Relaxed structures from a DFT study of the etch step SF6(g) → 3 F (each on 1 Ru) + SF3 (near the surface, with no covalent bond to it), where the SF3 is held as a cation (SF6 breaking its S-F bond) on bare Ru(0001)

They can include metastable forms and reference structures, such as a clean host or a free molecule. Learned potentials proposed many of the starting structures, and made any amorphous part.

A slab (F6Ru64S), relaxed in r2SCAN+rVV10 with the first 32 atoms held:
71
Lattice="10.788 0 0 -5.394 9.3427 0 0 0 25" pbc="T T F"
Ru 0 1.557 6
Ru 2.697 1.557 6
Ru 5.394 1.557 6
Ru 8.091 1.557 6
Ru -1.348 3.893 6
Ru 1.349 3.893 6
Ru 4.046 3.893 6
Ru 6.743 3.893 6
Ru -2.697 6.229 6
Ru 0 6.229 6
Ru 2.697 6.229 6
Ru 5.394 6.229 6
Ru -4.045 8.564 6
Ru -1.348 8.564 6
Ru 1.349 8.564 6
Ru 4.046 8.564 6
Ru 1.349 0.779 8.126
Ru 4.045 0.779 8.126
Ru 6.743 0.779 8.126
Ru 9.44 0.779 8.126
Ru 0 3.114 8.126
Ru 2.697 3.114 8.126
Ru 5.394 3.114 8.126
Ru 8.091 3.114 8.126
Ru -1.348 5.45 8.126
Ru 1.349 5.45 8.126
Ru 4.046 5.45 8.126
Ru 6.743 5.45 8.126
Ru -2.697 7.786 8.126
Ru 0 7.786 8.126
Ru 2.697 7.786 8.126
Ru 5.394 7.786 8.126
Ru -0.002 1.558 10.254
Ru 2.695 1.558 10.254
Ru 5.391 1.558 10.254
Ru 8.09 1.558 10.254
Ru -1.35 3.894 10.254
Ru 1.346 3.894 10.254
Ru 4.043 3.894 10.254
Ru 6.74 3.895 10.254
Ru -2.699 6.23 10.255
Ru -0.002 6.229 10.254
Ru 2.695 6.23 10.254
Ru 5.392 6.23 10.255
Ru -4.048 8.565 10.255
Ru -1.351 8.565 10.254
Ru 1.346 8.565 10.254
Ru 4.044 8.565 10.254
Ru 1.346 0.787 12.304
Ru 4.046 0.782 12.302
Ru 6.739 0.779 12.304
Ru 9.431 0.783 12.303
Ru -0.004 3.116 12.304
Ru 2.694 3.117 12.304
Ru 5.39 3.116 12.304
Ru 8.089 3.116 12.304
Ru 6.739 5.449 12.303
Ru -1.351 5.451 12.304
Ru 1.345 5.451 12.305
Ru 4.041 5.45 12.304
Ru -2.694 7.784 12.304
Ru -0.003 7.788 12.304
Ru 2.693 7.787 12.304
Ru 5.386 7.783 12.305
F 1.416 0.496 15.41
F 5.512 8.02 15.405
F -3.055 7.808 15.477
S -4.131 8.573 16.347
F -5.205 9.337 17.203
F 6.506 7.31 17.271
F -2.988 9.124 17.275
